Relaxed crystal structures

CaTh2Sc (P4/mmm), relaxed in r2SCAN:
{"group": "P4/mmm", "cell": {"a": 3.491, "c": 10.53}, "sites": [["Ca", "1a", 0, 0, 0], ["Th", "2h", 0.5, 0.5, 0.2771], ["Sc", "1b", 0, 0, 0.5]]}

CaTh2Sc (Fm-3m), relaxed in r2SCAN:
{"group": "Fm-3m", "cell": {"a": 7.945}, "sites": [["Ca", "4a", 0, 0, 0], ["Sc", "4b", 0.5, 0.5, 0.5], ["Th", "8c", 0.25, 0.25, 0.25]]}

CaTh2Sc (R-3m), relaxed in r2SCAN:
{"group": "R-3m", "cell": {"a": 3.52, "c": 35.463}, "sites": [["Ca", "3a", 0, 0, 0], ["Sc", "3b", 0, 0, 0.5], ["Th", "6c", 0, 0, 0.2433]]}

Th2Sc (I4/mmm), relaxed in r2SCAN:
{"group": "I4/mmm", "cell": {"a": 3.483, "c": 14.821}, "sites": [["Sc", "2a", 0, 0, 0], ["Th", "4e", 0, 0, 0.3367]]}

Th2Sc (Immm), relaxed in r2SCAN:
{"group": "Immm", "cell": {"a": 3.538, "b": 4.791, "c": 10.496}, "sites": [["Sc", "2a", 0, 0, 0], ["Th", "4i", 0, 0, 0.3368]]}

CaTh2Sc (Pmmn), relaxed in r2SCAN:
{"group": "Pmmn", "origin": 2, "cell": {"a": 3.62, "b": 4.736, "c": 151.4}, "sites": [["Th", "2a", 0.25, 0.25, 0.006], ["Sc", "2a", 0.75, 0.75, 0.0174], ["Th", "2a", 0.25, 0.25, 0.0288], ["Th", "2a", 0.75, 0.75, 0.0408], ["Sc", "2a", 0.25, 0.25, 0.0522], ["Th", "2a", 0.75, 0.75, 0.0635], ["Th", "2a", 0.25, 0.25, 0.0755], ["Sc", "2a", 0.75, 0.75, 0.0869], ["Th", "2a", 0.25, 0.25, 0.0983], ["Th", "2a", 0.75, 0.75, 0.1103], ["Sc", "2a", 0.25, 0.25, 0.1217], ["Th", "2a", 0.75, 0.75, 0.1331], ["Th", "2a", 0.25, 0.25, 0.1451], ["Sc", "2a", 0.75, 0.75, 0.1565], ["Th", "2a", 0.25, 0.25, 0.1678], ["Th", "2a", 0.75, 0.75, 0.1798], ["Sc", "2a", 0.25, 0.25, 0.1912], ["Th", "2a", 0.75, 0.75, 0.2026], ["Th", "2a", 0.25, 0.25, 0.2146], ["Sc", "2a", 0.75, 0.75, 0.226], ["Th", "2a", 0.25, 0.25, 0.2374], ["Th", "2a", 0.75, 0.75, 0.2494], ["Sc", "2a", 0.25, 0.25, 0.2608], ["Th", "2a", 0.75, 0.75, 0.2722], ["Th", "2a", 0.25, 0.25, 0.2842], ["Sc", "2a", 0.75, 0.75, 0.2957], ["Th", "2a", 0.25, 0.25, 0.3069], ["Th", "2a", 0.75, 0.75, 0.319], ["Sc", "2a", 0.25, 0.25, 0.3305], ["Th", "2a", 0.75, 0.75, 0.3413], ["Ca", "2a", 0.25, 0.25, 0.3551], ["Ca", "2a", 0.75, 0.75, 0.37], ["Ca", "2a", 0.25, 0.25, 0.3855], ["Ca", "2a", 0.75, 0.75, 0.4008], ["Ca", "2a", 0.25, 0.25, 0.4161], ["Ca", "2a", 0.75, 0.75, 0.4313], ["Ca", "2a", 0.25, 0.25, 0.4466], ["Ca", "2a", 0.75, 0.75, 0.4618], ["Ca", "2a", 0.25, 0.25, 0.4771], ["Ca", "2a", 0.75, 0.75, 0.4924]]}

CaTh2Sc (P21/m), relaxed in r2SCAN:
{"group": "P2_1/m", "cell": {"a": 6.018, "b": 5.724, "c": 46.679, "beta": 90}, "sites": [["Ca", "2e", -0.003, 0.25, 0.0273], ["Ca", "2e", 0.4741, 0.25, 0.8634], ["Ca", "2e", 0.4967, 0.25, 0.9727], ["Ca", "2e", 0.491, 0.25, 0.082], ["Ca", "2e", 0.9904, 0.25, 0.918], ["Ca", "2e", 0.975, 0.25, 0.1365], ["Th", "2e", 0.4227, 0.25, 0.71], ["Th", "2e", 0.4063, 0.25, 0.5585], ["Th", "2e", 0.4206, 0.25, 0.7835], ["Th", "2e", 0.4269, 0.25, 0.4804], ["Th", "2e", 0.429, 0.25, 0.4036], ["Th", "2e", 0.4288, 0.25, 0.3295], ["Th", "2e", 0.9243, 0.25, 0.6714], ["Th", "2e", 0.9271, 0.25, 0.5944], ["Th", "2e", 0.9231, 0.25, 0.5195], ["Th", "2e", 0.9075, 0.25, 0.368], ["Th", "2e", 0.9253, 0.25, 0.2161], ["Th", "2e", 0.9285, 0.25, 0.2888], ["Sc", "2e", 0.4248, 0.25, 0.6337], ["Sc", "2e", 0.4117, 0.25, 0.2527], ["Sc", "2e", 0.4311, 0.25, 0.1814], ["Sc", "2e", 0.9094, 0.25, 0.7475], ["Sc", "2e", 0.9311, 0.25, 0.8188], ["Sc", "2e", 0.9264, 0.25, 0.443]]}
